Relaxed structures from a DFT study of an adatom of Ti on free-standing monolayer phosphorene

They can include metastable forms and reference structures, such as a clean host or a free molecule. Learned potentials proposed many of the starting structures, and made any amorphous part.

A slab (P144Ti, charge +1, net moment 3 μB), relaxed in HSE06:
145
Lattice="19.7035 0 0 0 27.4992 0 0 0 18" pbc="T T F"
P 18.062 25.606 7.144
P 18.062 2.813 7.216
P 0.007 27.066 7.18
P 16.412 27.066 7.181
P 0.038 4.234 7.327
P 16.382 4.234 7.327
P 16.422 22.481 7.339
P 19.701 22.481 7.339
P 1.659 25.608 7.276
P 4.937 25.615 7.319
P 8.21 25.618 7.337
P 11.483 25.615 7.319
P 14.761 25.608 7.276
P 3.295 27.089 7.297
P 6.573 27.093 7.336
P 9.847 27.093 7.337
P 13.125 27.089 7.298
P 1.627 2.703 7.365
P 4.926 2.69 7.373
P 8.21 2.694 7.37
P 11.494 2.69 7.374
P 14.793 2.703 7.366
P 3.282 4.155 7.386
P 6.566 4.163 7.381
P 9.854 4.163 7.382
P 13.138 4.155 7.387
P 1.647 7.297 7.402
P 4.924 7.283 7.405
P 8.21 7.278 7.407
P 11.495 7.283 7.406
P 14.773 7.297 7.403
P 18.062 7.304 7.395
P 6.569 8.749 7.411
P 9.851 8.749 7.411
P 0.005 8.767 7.404
P 3.291 8.762 7.41
P 13.129 8.762 7.41
P 16.414 8.768 7.404
P 1.644 11.872 7.422
P 4.928 11.871 7.422
P 8.21 11.87 7.42
P 11.492 11.871 7.422
P 14.776 11.872 7.423
P 18.062 11.873 7.423
P 0.001 13.341 7.424
P 3.286 13.34 7.423
P 6.569 13.34 7.421
P 9.851 13.34 7.422
P 13.134 13.34 7.423
P 16.419 13.341 7.424
P 1.644 16.449 7.415
P 14.775 16.449 7.415
P 18.062 16.447 7.415
P 4.927 16.454 7.414
P 8.21 16.458 7.413
P 11.493 16.454 7.415
P 0.001 17.915 7.409
P 3.283 17.921 7.409
P 6.567 17.926 7.408
P 9.853 17.926 7.408
P 13.136 17.921 7.409
P 16.419 17.915 7.409
P 1.648 21.024 7.373
P 4.925 21.038 7.379
P 8.21 21.035 7.376
P 11.495 21.038 7.38
P 14.772 21.024 7.374
P 18.062 21.011 7.364
P 3.281 22.504 7.362
P 6.568 22.506 7.363
P 9.852 22.506 7.364
P 13.139 22.504 7.363
P 16.504 0.417 9.254
P 19.62 0.417 9.253
P 18.062 1.958 9.276
P 18.062 24.813 9.251
P 3.282 0.366 9.392
P 6.568 0.385 9.427
P 9.852 0.385 9.428
P 13.138 0.366 9.393
P 1.624 1.82 9.437
P 4.917 1.85 9.442
P 11.503 1.85 9.443
P 14.796 1.821 9.437
P 8.21 1.86 9.444
P 16.423 4.994 9.428
P 19.701 4.994 9.428
P 6.565 23.345 9.434
P 9.854 23.345 9.435
P 0.004 23.353 9.401
P 3.277 23.361 9.429
P 13.143 23.361 9.43
P 16.416 23.353 9.401
P 1.632 24.834 9.372
P 4.927 24.821 9.408
P 8.21 24.814 9.422
P 11.493 24.821 9.409
P 14.788 24.834 9.372
P 3.279 4.977 9.466
P 6.567 4.971 9.465
P 9.853 4.971 9.465
P 13.141 4.977 9.466
P 4.926 6.442 9.477
P 8.21 6.44 9.479
P 11.494 6.442 9.478
P 1.645 6.456 9.473
P 14.775 6.456 9.474
P 18.062 6.464 9.462
P 0.001 9.575 9.487
P 3.287 9.574 9.491
P 6.568 9.569 9.49
P 9.851 9.569 9.491
P 13.133 9.575 9.491
P 16.419 9.575 9.487
P 1.644 11.044 9.497
P 4.93 11.043 9.497
P 8.21 11.039 9.495
P 11.49 11.043 9.498
P 14.776 11.044 9.498
P 18.062 11.045 9.497
P 0.001 14.165 9.5
P 3.287 14.166 9.499
P 6.57 14.168 9.497
P 9.85 14.168 9.498
P 13.133 14.166 9.5
P 16.419 14.165 9.501
P 1.644 15.634 9.495
P 4.927 15.637 9.494
P 8.21 15.639 9.493
P 11.492 15.637 9.494
P 14.776 15.634 9.496
P 18.062 15.633 9.495
P 0.001 18.754 9.479
P 3.285 18.761 9.48
P 6.568 18.765 9.479
P 9.852 18.765 9.48
P 13.134 18.761 9.481
P 16.419 18.754 9.479
P 1.64 20.227 9.461
P 4.925 20.234 9.465
P 8.21 20.236 9.463
P 11.495 20.234 9.466
P 14.78 20.227 9.461
P 18.062 20.222 9.454
Ti 18.062 26.712 10.856

A slab (P144Ti, net moment 2 μB), relaxed in HSE06:
145
Lattice="19.7035 0 0 0 27.4992 0 0 0 18" pbc="T T F"
P 1.805 3.045 7.113
P 4.964 2.894 7.432
P 3.436 4.513 7.433
P 19.668 4.24 7.462
P 8.244 2.767 7.574
P 9.899 4.22 7.637
P 6.656 4.293 7.566
P 18.134 2.62 7.699
P 11.508 2.72 7.668
P 14.762 2.659 7.704
P 16.46 4.076 7.693
P 13.16 4.182 7.669
P 3.265 26.966 7.713
P 6.529 26.986 7.697
P 14.812 7.323 7.815
P 18.092 7.306 7.842
P 1.656 7.353 7.795
P 4.971 7.396 7.777
P 8.24 7.399 7.766
P 11.523 7.368 7.781
P 4.903 25.493 7.845
P 9.843 27.012 7.777
P 0.002 8.801 7.887
P 3.298 8.826 7.874
P 13.184 8.81 7.88
P 16.459 8.777 7.913
P 6.602 8.874 7.871
P 9.892 8.853 7.862
P 8.195 25.547 7.862
P 11.492 25.55 7.925
P 13.132 27.021 7.903
P 1.651 11.908 8.029
P 4.934 11.91 8.021
P 8.225 11.913 8.021
P 11.514 11.91 8.02
P 14.798 11.904 8.029
P 18.073 11.905 8.036
P 1.549 25.614 8.035
P 0.008 13.373 8.08
P 3.291 13.376 8.073
P 6.578 13.376 8.069
P 9.87 13.377 8.068
P 13.157 13.374 8.074
P 16.434 13.374 8.081
P 1.636 16.464 8.144
P 4.92 16.459 8.136
P 8.205 16.455 8.133
P 11.491 16.453 8.134
P 14.778 16.462 8.143
P 18.06 16.465 8.147
P 3.279 17.929 8.148
P 6.563 17.923 8.14
P 9.848 17.92 8.14
P 13.13 17.923 8.148
P 1.613 21.023 8.138
P 4.901 21.015 8.111
P 8.191 21.004 8.106
P 11.478 21.007 8.118
P 14.758 20.996 8.131
P 3.257 22.484 8.093
P 6.55 22.471 8.058
P 9.833 22.47 8.063
P 13.122 22.47 8.092
P 16.391 22.475 8.136
P 19.682 22.501 8.139
P 14.791 25.583 8.057
P 18.051 25.581 8.136
P 16.421 27.052 8.067
P 16.417 17.931 8.158
P 19.699 17.933 8.159
P 18.048 21.026 8.156
P 19.663 27.118 8.301
P 1.604 1.899 8.943
P 4.907 2.057 9.513
P 3.241 0.658 9.58
P 0.079 4.872 9.594
P 3.341 4.952 9.61
P 6.488 0.548 9.665
P 8.168 1.956 9.653
P 6.614 4.987 9.695
P 9.872 4.988 9.739
P 9.789 0.485 9.784
P 11.423 1.95 9.769
P 14.655 1.988 9.823
P 16.434 4.885 9.775
P 13.144 4.957 9.767
P 1.684 6.383 9.806
P 4.966 6.44 9.795
P 11.52 6.442 9.811
P 14.816 6.386 9.841
P 8.241 6.462 9.792
P 13.053 0.493 9.908
P 18.024 1.882 9.863
P 18.107 6.314 9.859
P 0.019 9.529 9.999
P 3.302 9.533 9.993
P 9.876 9.544 9.987
P 13.161 9.53 9.997
P 16.441 9.525 10.019
P 6.597 9.552 9.995
P 11.46 24.843 10.044
P 4.91 24.868 9.992
P 8.182 24.871 9.995
P 16.302 0.56 10.077
P 1.658 11 10.07
P 4.941 11.007 10.064
P 8.239 11.021 10.067
P 11.523 11.005 10.062
P 14.801 10.997 10.072
P 18.08 10.996 10.077
P 3.291 23.377 10.138
P 6.55 23.399 10.091
P 9.81 23.389 10.099
P 13.085 23.356 10.144
P 1.643 24.842 10.121
P 0.005 14.141 10.178
P 3.288 14.14 10.172
P 6.571 14.137 10.169
P 9.858 14.136 10.169
P 13.143 14.138 10.173
P 16.425 14.141 10.179
P 1.646 15.611 10.208
P 4.93 15.61 10.202
P 8.214 15.606 10.199
P 11.499 15.608 10.201
P 14.782 15.611 10.208
P 18.066 15.611 10.212
P 9.837 18.747 10.216
P 13.116 18.74 10.225
P 16.407 18.747 10.237
P 3.278 18.754 10.224
P 6.556 18.754 10.213
P 19.697 18.751 10.238
P 1.634 20.223 10.223
P 4.917 20.228 10.202
P 8.198 20.223 10.199
P 11.478 20.217 10.208
P 14.757 20.21 10.22
P 18.05 20.218 10.237
P 16.361 23.287 10.209
P 19.7 23.358 10.201
P 14.747 24.8 10.15
P 18 24.77 10.197
P 19.381 0.269 10.422
Ti 0.43 2.628 10.887

A slab (P144Ti, charge -1, net moment 3 μB), relaxed in HSE06:
145
Lattice="19.7035 0 0 0 27.4992 0 0 0 18" pbc="T T F"
P 0 27.093 7.091
P 0 22.437 7.25
P 1.625 25.626 7.154
P 18.079 25.626 7.155
P 4.929 25.618 7.317
P 14.775 25.618 7.317
P 3.278 27.083 7.278
P 6.577 27.084 7.342
P 13.126 27.083 7.342
P 16.425 27.083 7.277
P 1.633 2.689 7.381
P 4.918 2.69 7.406
P 8.212 2.699 7.407
P 11.492 2.699 7.407
P 14.785 2.691 7.405
P 18.071 2.689 7.38
P 0 4.164 7.422
P 3.276 4.156 7.427
P 6.561 4.158 7.436
P 9.852 4.171 7.432
P 13.142 4.159 7.435
P 16.428 4.156 7.427
P 1.667 21.006 7.391
P 18.036 21.006 7.392
P 3.259 22.53 7.422
P 6.568 22.521 7.432
P 9.852 22.514 7.429
P 13.135 22.521 7.432
P 16.445 22.53 7.422
P 8.216 25.611 7.369
P 11.487 25.611 7.369
P 9.852 27.086 7.369
P 1.64 7.282 7.473
P 4.925 7.282 7.476
P 8.211 7.278 7.48
P 11.493 7.278 7.48
P 14.778 7.282 7.475
P 18.064 7.282 7.472
P 3.283 8.749 7.491
P 6.57 8.747 7.493
P 9.852 8.747 7.494
P 13.134 8.747 7.493
P 16.421 8.749 7.491
P 0 8.752 7.491
P 1.641 11.869 7.507
P 4.928 11.871 7.508
P 8.213 11.869 7.512
P 11.49 11.869 7.512
P 14.775 11.871 7.508
P 18.062 11.869 7.507
P 0 13.338 7.506
P 3.284 13.336 7.507
P 6.572 13.337 7.512
P 9.852 13.34 7.514
P 13.132 13.337 7.512
P 16.419 13.336 7.507
P 1.644 16.453 7.489
P 4.931 16.456 7.496
P 8.213 16.465 7.503
P 11.491 16.465 7.503
P 14.773 16.456 7.496
P 18.06 16.453 7.489
P 0 17.92 7.466
P 3.287 17.921 7.474
P 6.568 17.929 7.487
P 9.852 17.936 7.494
P 13.136 17.929 7.487
P 16.416 17.921 7.474
P 8.207 21.047 7.454
P 11.497 21.047 7.454
P 4.911 21.073 7.455
P 14.792 21.073 7.455
P 0 0.307 9.309
P 1.512 24.845 9.307
P 18.191 24.845 9.308
P 3.26 0.331 9.397
P 16.443 0.331 9.396
P 6.563 0.369 9.44
P 13.14 0.369 9.44
P 1.623 1.798 9.449
P 18.08 1.797 9.448
P 0 23.262 9.355
P 4.912 24.869 9.426
P 14.792 24.869 9.426
P 9.852 0.386 9.462
P 4.899 1.811 9.468
P 8.2 1.846 9.477
P 11.503 1.846 9.477
P 14.804 1.811 9.467
P 0 4.954 9.523
P 3.28 4.953 9.523
P 6.562 4.955 9.53
P 9.852 4.959 9.53
P 13.142 4.955 9.529
P 16.424 4.952 9.523
P 1.64 6.423 9.543
P 4.92 6.424 9.546
P 14.784 6.424 9.545
P 18.063 6.423 9.543
P 0 18.776 9.537
P 3.277 18.782 9.543
P 16.427 18.782 9.543
P 1.634 20.25 9.508
P 8.204 20.249 9.547
P 11.499 20.249 9.547
P 18.069 20.249 9.509
P 4.915 20.256 9.54
P 14.789 20.255 9.541
P 3.236 23.44 9.488
P 6.543 23.382 9.496
P 9.852 23.365 9.501
P 13.16 23.382 9.497
P 16.468 23.44 9.489
P 8.205 24.834 9.471
P 11.499 24.834 9.472
P 8.206 6.424 9.552
P 11.498 6.424 9.552
P 0 9.565 9.579
P 3.285 9.564 9.578
P 6.566 9.562 9.58
P 9.852 9.562 9.583
P 13.138 9.562 9.58
P 16.418 9.564 9.578
P 1.643 11.033 9.585
P 4.926 11.034 9.586
P 8.209 11.03 9.59
P 11.495 11.03 9.59
P 14.777 11.034 9.586
P 18.061 11.032 9.585
P 0 14.173 9.585
P 3.285 14.173 9.586
P 6.567 14.171 9.592
P 9.852 14.176 9.594
P 13.136 14.171 9.592
P 16.419 14.173 9.586
P 1.642 15.642 9.578
P 4.927 15.642 9.583
P 8.208 15.642 9.588
P 11.496 15.642 9.588
P 14.777 15.642 9.583
P 18.061 15.641 9.578
P 6.558 18.785 9.559
P 9.852 18.784 9.568
P 13.146 18.785 9.559
Ti 0.001 25.995 10.909

A slab (P144Ti, charge +2, net moment 2 μB), relaxed in r2SCAN+rVV10:
145
Lattice="19.7268 0 0 0 27.5215 0 0 0 18" pbc="T T F"
P 18.083 25.623 7.139
P 18.083 2.814 7.234
P 0.006 27.088 7.171
P 16.433 27.088 7.171
P 0.037 4.235 7.341
P 16.402 4.235 7.34
P 1.659 25.628 7.276
P 4.942 25.637 7.324
P 8.219 25.643 7.344
P 11.497 25.638 7.324
P 14.78 25.628 7.276
P 3.297 27.109 7.299
P 6.58 27.113 7.343
P 9.859 27.113 7.343
P 13.142 27.109 7.298
P 1.627 2.704 7.377
P 4.931 2.697 7.389
P 8.219 2.703 7.387
P 11.508 2.697 7.388
P 14.813 2.704 7.376
P 3.282 4.158 7.408
P 6.573 4.168 7.407
P 9.866 4.168 7.407
P 13.157 4.158 7.407
P 1.649 7.303 7.422
P 4.929 7.29 7.431
P 8.219 7.285 7.437
P 11.51 7.29 7.431
P 14.79 7.303 7.422
P 18.083 7.309 7.412
P 0.006 8.774 7.423
P 3.294 8.768 7.435
P 6.576 8.751 7.441
P 9.862 8.751 7.441
P 13.145 8.767 7.434
P 16.434 8.774 7.422
P 1.645 11.881 7.439
P 4.933 11.881 7.444
P 8.219 11.882 7.444
P 11.506 11.881 7.444
P 14.794 11.881 7.439
P 18.083 11.881 7.437
P 3.29 13.349 7.441
P 6.576 13.347 7.444
P 9.863 13.347 7.443
P 13.15 13.349 7.44
P 0.001 13.35 7.437
P 16.438 13.351 7.437
P 1.646 16.463 7.429
P 4.932 16.47 7.433
P 8.219 16.475 7.434
P 11.507 16.47 7.433
P 14.794 16.463 7.428
P 18.083 16.462 7.426
P 0.001 17.931 7.422
P 3.287 17.935 7.424
P 6.574 17.938 7.427
P 9.865 17.938 7.427
P 13.153 17.935 7.423
P 16.439 17.931 7.421
P 1.648 21.044 7.387
P 14.792 21.044 7.386
P 18.083 21.032 7.375
P 4.928 21.056 7.398
P 8.219 21.052 7.395
P 11.511 21.056 7.397
P 3.283 22.523 7.374
P 6.575 22.519 7.375
P 9.864 22.519 7.375
P 13.156 22.522 7.373
P 16.443 22.503 7.351
P 19.723 22.503 7.352
P 16.526 0.405 9.265
P 19.64 0.405 9.265
P 18.083 1.949 9.309
P 18.083 24.844 9.271
P 3.285 0.361 9.41
P 6.574 0.385 9.449
P 9.865 0.385 9.449
P 13.154 0.361 9.409
P 0.003 23.379 9.429
P 16.436 23.379 9.429
P 4.932 24.843 9.429
P 8.22 24.832 9.443
P 11.507 24.843 9.428
P 1.632 24.861 9.39
P 14.807 24.861 9.389
P 1.625 1.813 9.462
P 4.919 1.844 9.468
P 11.52 1.844 9.467
P 14.814 1.813 9.462
P 8.22 1.853 9.47
P 3.279 4.978 9.502
P 6.572 4.975 9.506
P 9.867 4.975 9.506
P 13.16 4.978 9.501
P 16.444 4.993 9.455
P 19.722 4.993 9.456
P 4.927 6.443 9.516
P 8.22 6.44 9.521
P 11.512 6.443 9.515
P 1.643 6.458 9.506
P 14.796 6.458 9.505
P 18.083 6.466 9.493
P -0.001 9.584 9.519
P 3.288 9.585 9.529
P 6.574 9.581 9.533
P 9.865 9.581 9.532
P 13.151 9.585 9.528
P 16.44 9.584 9.518
P 8.22 11.045 9.533
P 1.643 11.054 9.529
P 4.933 11.051 9.534
P 11.506 11.051 9.534
P 14.796 11.054 9.528
P 18.083 11.055 9.526
P 0 14.177 9.527
P 3.288 14.179 9.53
P 6.576 14.184 9.532
P 9.863 14.184 9.531
P 13.152 14.179 9.53
P 16.439 14.177 9.527
P 1.643 15.648 9.523
P 4.931 15.649 9.527
P 11.509 15.649 9.526
P 14.796 15.648 9.523
P 18.083 15.647 9.52
P 8.22 15.65 9.527
P 0 18.772 9.506
P 3.286 18.779 9.509
P 6.574 18.784 9.511
P 9.865 18.784 9.511
P 13.153 18.779 9.508
P 16.439 18.772 9.505
P 1.64 20.246 9.488
P 4.928 20.249 9.497
P 8.22 20.249 9.496
P 11.511 20.25 9.497
P 14.799 20.246 9.488
P 18.083 20.241 9.479
P 3.278 23.387 9.453
P 6.572 23.37 9.457
P 9.868 23.369 9.457
P 13.161 23.387 9.452
Ti 18.083 26.743 10.861

A slab (P144Ti, charge +2, net moment 2 μB), relaxed in rev-vdW-DF2:
145
Lattice="19.8523 0 0 0 27.2467 0 0 0 18" pbc="T T F"
P 18.198 25.339 7.139
P 0.007 26.825 7.156
P 16.537 26.825 7.156
P 18.198 2.763 7.257
P 0.036 4.206 7.345
P 16.508 4.207 7.346
P 1.672 25.343 7.285
P 14.872 25.343 7.285
P 4.975 25.356 7.339
P 11.569 25.356 7.339
P 3.319 26.853 7.303
P 6.622 26.858 7.349
P 9.921 26.858 7.349
P 13.225 26.853 7.303
P 4.961 2.649 7.385
P 11.582 2.649 7.386
P 1.635 2.651 7.389
P 8.272 2.656 7.38
P 14.908 2.652 7.389
P 3.299 4.132 7.409
P 6.614 4.146 7.401
P 9.929 4.146 7.401
P 13.244 4.132 7.41
P 1.659 7.207 7.428
P 4.958 7.192 7.428
P 8.272 7.186 7.43
P 11.586 7.192 7.429
P 14.884 7.207 7.429
P 18.198 7.212 7.426
P 0.004 8.701 7.421
P 3.314 8.696 7.431
P 6.618 8.677 7.43
P 9.926 8.677 7.43
P 13.23 8.696 7.432
P 16.539 8.701 7.422
P 1.656 11.746 7.44
P 4.964 11.746 7.44
P 8.272 11.746 7.437
P 11.579 11.746 7.441
P 14.888 11.746 7.441
P 18.198 11.746 7.442
P 0.001 13.239 7.444
P 3.31 13.238 7.444
P 6.618 13.236 7.442
P 9.925 13.236 7.442
P 13.233 13.238 7.445
P 16.542 13.239 7.445
P 1.656 16.287 7.449
P 4.963 16.295 7.448
P 8.272 16.301 7.445
P 11.58 16.295 7.449
P 14.887 16.287 7.449
P 18.198 16.286 7.449
P 1.659 20.814 7.424
P 4.957 20.829 7.433
P 8.272 20.823 7.426
P 11.586 20.829 7.433
P 14.885 20.814 7.424
P 18.198 20.799 7.412
P 3.302 22.319 7.414
P 6.617 22.315 7.407
P 9.927 22.315 7.407
P 13.241 22.319 7.414
P 16.548 22.293 7.394
P 19.848 22.293 7.394
P 8.272 25.362 7.359
P 0.001 17.778 7.459
P 3.307 17.784 7.455
P 6.615 17.789 7.451
P 9.929 17.789 7.451
P 13.237 17.783 7.455
P 16.543 17.778 7.459
P 16.622 0.38 9.281
P 19.774 0.38 9.282
P 18.198 24.616 9.309
P 3.313 0.333 9.449
P 13.231 0.333 9.449
P 18.198 1.94 9.38
P 1.639 24.649 9.442
P 14.904 24.648 9.442
P 6.617 0.365 9.487
P 9.926 0.365 9.487
P 1.64 1.808 9.515
P 4.952 1.847 9.503
P 11.592 1.847 9.503
P 14.903 1.808 9.514
P 8.272 1.859 9.503
P 3.301 4.906 9.539
P 6.613 4.901 9.536
P 9.93 4.901 9.537
P 13.243 4.906 9.54
P 16.548 4.921 9.493
P 19.848 4.922 9.493
P 4.96 6.395 9.55
P 18.198 6.415 9.544
P 0.004 23.138 9.506
P 6.613 23.126 9.523
P 9.93 23.126 9.523
P 13.246 23.15 9.526
P 16.54 23.138 9.506
P 3.297 23.15 9.526
P 4.965 24.627 9.484
P 8.272 24.613 9.499
P 11.578 24.627 9.484
P 1.654 6.409 9.55
P 8.272 6.391 9.553
P 11.584 6.394 9.551
P 14.889 6.409 9.551
P 0 9.467 9.551
P 3.311 9.468 9.559
P 6.616 9.46 9.558
P 9.927 9.46 9.558
P 13.232 9.468 9.561
P 16.543 9.467 9.552
P 8.272 10.949 9.56
P 1.656 10.96 9.564
P 4.968 10.958 9.564
P 11.576 10.958 9.565
P 14.888 10.96 9.565
P 18.198 10.961 9.564
P 0.001 14.011 9.573
P 3.311 14.013 9.572
P 6.619 14.019 9.57
P 9.924 14.019 9.57
P 13.232 14.013 9.573
P 16.543 14.011 9.573
P 1.655 15.505 9.574
P 4.964 15.508 9.573
P 8.272 15.511 9.571
P 11.579 15.508 9.574
P 14.888 15.505 9.574
P 18.198 15.504 9.574
P 0.001 18.565 9.583
P 3.309 18.571 9.58
P 6.616 18.577 9.575
P 9.927 18.577 9.576
P 13.235 18.572 9.58
P 16.543 18.565 9.583
P 1.651 20.062 9.561
P 4.96 20.069 9.567
P 8.272 20.069 9.562
P 11.583 20.069 9.568
P 14.892 20.063 9.561
P 18.198 20.056 9.552
Ti 18.197 26.519 10.861

A slab (P144Ti, charge +1, net moment 3 μB), relaxed in rev-vdW-DF2:
145
Lattice="19.8523 0 0 0 27.2467 0 0 0 18" pbc="T T F"
P 18.198 25.342 7.136
P 0.006 26.829 7.163
P 16.537 26.828 7.164
P 18.198 2.787 7.251
P 1.672 25.348 7.293
P 14.87 25.347 7.293
P 3.319 26.858 7.321
P 13.224 26.858 7.321
P 11.581 2.649 7.415
P 1.636 2.665 7.401
P 4.963 2.651 7.413
P 8.272 2.656 7.411
P 14.909 2.664 7.402
P 3.305 4.141 7.43
P 9.929 4.15 7.43
P 13.238 4.139 7.432
P 0.039 4.224 7.363
P 6.615 4.151 7.429
P 16.505 4.225 7.363
P 1.66 20.809 7.421
P 4.96 20.823 7.433
P 8.272 20.818 7.43
P 11.583 20.823 7.434
P 14.883 20.809 7.421
P 18.198 20.795 7.408
P 3.304 22.315 7.409
P 6.617 22.315 7.409
P 9.926 22.315 7.41
P 13.239 22.315 7.41
P 16.546 22.29 7.382
P 19.849 22.289 7.382
P 4.976 25.361 7.351
P 8.272 25.364 7.375
P 11.568 25.361 7.353
P 6.623 26.865 7.372
P 9.921 26.865 7.374
P 1.662 7.218 7.471
P 4.961 7.2 7.478
P 8.272 7.194 7.482
P 11.582 7.2 7.479
P 14.881 7.217 7.472
P 18.198 7.223 7.464
P 0.006 8.71 7.474
P 3.318 8.706 7.486
P 6.619 8.689 7.493
P 9.925 8.689 7.493
P 13.226 8.706 7.488
P 16.537 8.709 7.474
P 1.658 11.744 7.506
P 4.967 11.743 7.511
P 8.272 11.742 7.511
P 11.577 11.743 7.511
P 14.886 11.744 7.507
P 18.198 11.745 7.504
P 0.002 13.236 7.505
P 3.313 13.236 7.509
P 6.62 13.237 7.511
P 9.924 13.237 7.512
P 13.231 13.236 7.509
P 16.541 13.236 7.505
P 1.658 16.274 7.49
P 4.966 16.281 7.494
P 8.272 16.286 7.496
P 11.578 16.281 7.495
P 14.885 16.274 7.491
P 18.198 16.274 7.488
P 0.002 17.764 7.478
P 3.309 17.771 7.48
P 6.616 17.778 7.483
P 9.927 17.778 7.483
P 13.234 17.771 7.481
P 16.542 17.764 7.479
P 16.634 0.378 9.292
P 19.763 0.38 9.291
P 18.198 24.609 9.308
P 18.198 1.943 9.368
P 1.636 24.642 9.446
P 14.907 24.642 9.446
P 3.306 0.336 9.466
P 13.239 0.335 9.466
P 6.616 0.362 9.511
P 9.927 0.363 9.512
P 1.631 1.809 9.521
P 4.949 1.848 9.528
P 11.595 1.847 9.53
P 14.913 1.808 9.522
P 8.271 1.862 9.531
P 16.548 4.919 9.517
P 19.848 4.92 9.517
P 0.003 23.129 9.494
P 3.294 23.142 9.52
P 6.612 23.117 9.525
P 9.931 23.117 9.526
P 13.249 23.142 9.522
P 16.541 23.13 9.494
P 4.963 24.62 9.491
P 8.271 24.609 9.51
P 11.58 24.62 9.492
P 3.3 4.9 9.564
P 6.614 4.893 9.567
P 9.93 4.893 9.568
P 13.244 4.9 9.565
P 1.655 6.406 9.585
P 4.96 6.389 9.593
P 8.272 6.387 9.597
P 11.584 6.389 9.594
P 14.889 6.405 9.585
P 18.198 6.413 9.575
P 0 9.465 9.608
P 3.311 9.464 9.618
P 6.617 9.457 9.623
P 9.926 9.457 9.623
P 13.232 9.464 9.619
P 16.543 9.465 9.608
P 1.656 10.958 9.628
P 4.967 10.957 9.633
P 8.272 10.952 9.632
P 11.576 10.957 9.634
P 14.888 10.958 9.628
P 18.198 10.958 9.625
P 0.001 14.018 9.628
P 3.311 14.02 9.632
P 6.619 14.023 9.634
P 9.924 14.023 9.635
P 13.233 14.02 9.632
P 16.543 14.018 9.628
P 1.655 15.512 9.621
P 4.964 15.516 9.625
P 8.272 15.52 9.627
P 11.58 15.516 9.626
P 14.889 15.512 9.622
P 18.198 15.511 9.619
P 0 18.572 9.592
P 3.308 18.579 9.595
P 6.616 18.585 9.598
P 9.927 18.585 9.598
P 13.236 18.579 9.595
P 16.544 18.572 9.592
P 1.651 20.069 9.56
P 4.959 20.077 9.571
P 8.272 20.08 9.57
P 11.584 20.077 9.572
P 14.893 20.069 9.561
P 18.198 20.064 9.551
Ti 18.2 26.5 10.864

A slab (P144Ti, net moment 2 μB), relaxed in rev-vdW-DF2:
145
Lattice="19.8523 0 0 0 27.2467 0 0 0 18" pbc="T T F"
P 1.639 25.377 7.148
P 18.214 25.377 7.148
P 0 26.867 7.082
P 0 22.237 7.271
P 4.964 25.36 7.335
P 14.888 25.36 7.335
P 3.305 26.857 7.295
P 16.548 26.857 7.294
P 4.951 2.648 7.438
P 14.901 2.648 7.438
P 1.646 2.654 7.407
P 8.269 2.658 7.439
P 11.583 2.658 7.439
P 18.206 2.654 7.406
P 1.679 20.786 7.425
P 18.173 20.786 7.425
P 8.275 25.356 7.39
P 11.577 25.356 7.39
P 6.624 26.855 7.363
P 9.926 26.854 7.39
P 13.228 26.855 7.363
P 3.301 4.144 7.465
P 6.605 4.142 7.474
P 13.247 4.142 7.473
P 16.551 4.144 7.465
P 0 4.15 7.454
P 9.926 4.153 7.467
P 1.653 7.196 7.51
P 4.958 7.193 7.517
P 8.268 7.189 7.521
P 11.584 7.189 7.521
P 14.894 7.193 7.517
P 18.199 7.196 7.51
P 0 8.688 7.527
P 3.307 8.688 7.529
P 6.615 8.684 7.532
P 9.926 8.68 7.533
P 13.238 8.684 7.532
P 16.546 8.688 7.529
P 1.654 11.74 7.538
P 4.963 11.741 7.544
P 8.272 11.741 7.547
P 11.58 11.741 7.547
P 14.889 11.741 7.543
P 18.198 11.74 7.538
P 0 13.233 7.534
P 3.308 13.233 7.539
P 6.618 13.234 7.546
P 9.926 13.235 7.547
P 13.235 13.234 7.546
P 16.544 13.233 7.539
P 1.656 16.284 7.521
P 4.965 16.284 7.531
P 8.271 16.299 7.536
P 11.582 16.299 7.536
P 14.887 16.284 7.531
P 18.196 16.285 7.521
P 0 17.774 7.497
P 3.312 17.776 7.507
P 6.611 17.787 7.523
P 9.926 17.791 7.528
P 13.241 17.787 7.523
P 16.541 17.776 7.507
P 8.264 20.832 7.481
P 11.588 20.832 7.481
P 4.944 20.856 7.488
P 14.908 20.856 7.488
P 3.28 22.339 7.451
P 6.612 22.332 7.459
P 9.926 22.32 7.453
P 13.24 22.332 7.459
P 16.573 22.339 7.451
P 0 0.288 9.342
P 1.519 24.65 9.345
P 18.333 24.65 9.345
P 0 23.041 9.429
P 3.275 0.296 9.46
P 6.613 0.34 9.503
P 13.239 0.34 9.503
P 16.577 0.297 9.459
P 9.926 0.358 9.525
P 1.634 1.796 9.521
P 4.931 1.801 9.54
P 8.262 1.844 9.546
P 11.59 1.844 9.546
P 14.921 1.801 9.54
P 18.218 1.796 9.521
P 8.268 24.626 9.532
P 11.584 24.626 9.532
P 4.949 24.663 9.487
P 14.903 24.663 9.486
P 0 4.885 9.606
P 3.299 4.885 9.608
P 6.61 4.886 9.61
P 9.926 4.888 9.607
P 13.243 4.886 9.61
P 16.553 4.885 9.608
P 1.649 6.383 9.628
P 4.954 6.38 9.631
P 8.268 6.38 9.634
P 11.585 6.38 9.634
P 14.898 6.38 9.631
P 18.203 6.382 9.628
P 0 18.584 9.618
P 3.297 18.591 9.622
P 6.607 18.598 9.637
P 9.926 18.597 9.642
P 13.245 18.598 9.637
P 16.555 18.591 9.622
P 1.643 20.084 9.589
P 4.947 20.09 9.617
P 8.266 20.089 9.617
P 11.586 20.089 9.617
P 14.905 20.09 9.617
P 18.209 20.084 9.589
P 9.926 23.13 9.563
P 3.255 23.219 9.561
P 6.593 23.152 9.563
P 13.259 23.152 9.563
P 16.598 23.22 9.561
P 0 9.459 9.66
P 3.305 9.459 9.66
P 6.615 9.456 9.66
P 9.926 9.453 9.66
P 13.237 9.456 9.66
P 16.547 9.459 9.66
P 8.272 10.949 9.667
P 11.581 10.949 9.667
P 1.652 10.954 9.664
P 4.961 10.952 9.666
P 14.891 10.952 9.666
P 18.2 10.954 9.664
P 0 14.023 9.66
P 3.305 14.023 9.663
P 6.617 14.023 9.668
P 9.926 14.027 9.667
P 13.235 14.023 9.668
P 16.547 14.023 9.663
P 1.652 15.518 9.656
P 4.961 15.516 9.66
P 8.27 15.52 9.662
P 11.583 15.52 9.662
P 14.891 15.516 9.66
P 18.2 15.518 9.656
Ti 0 25.735 10.918
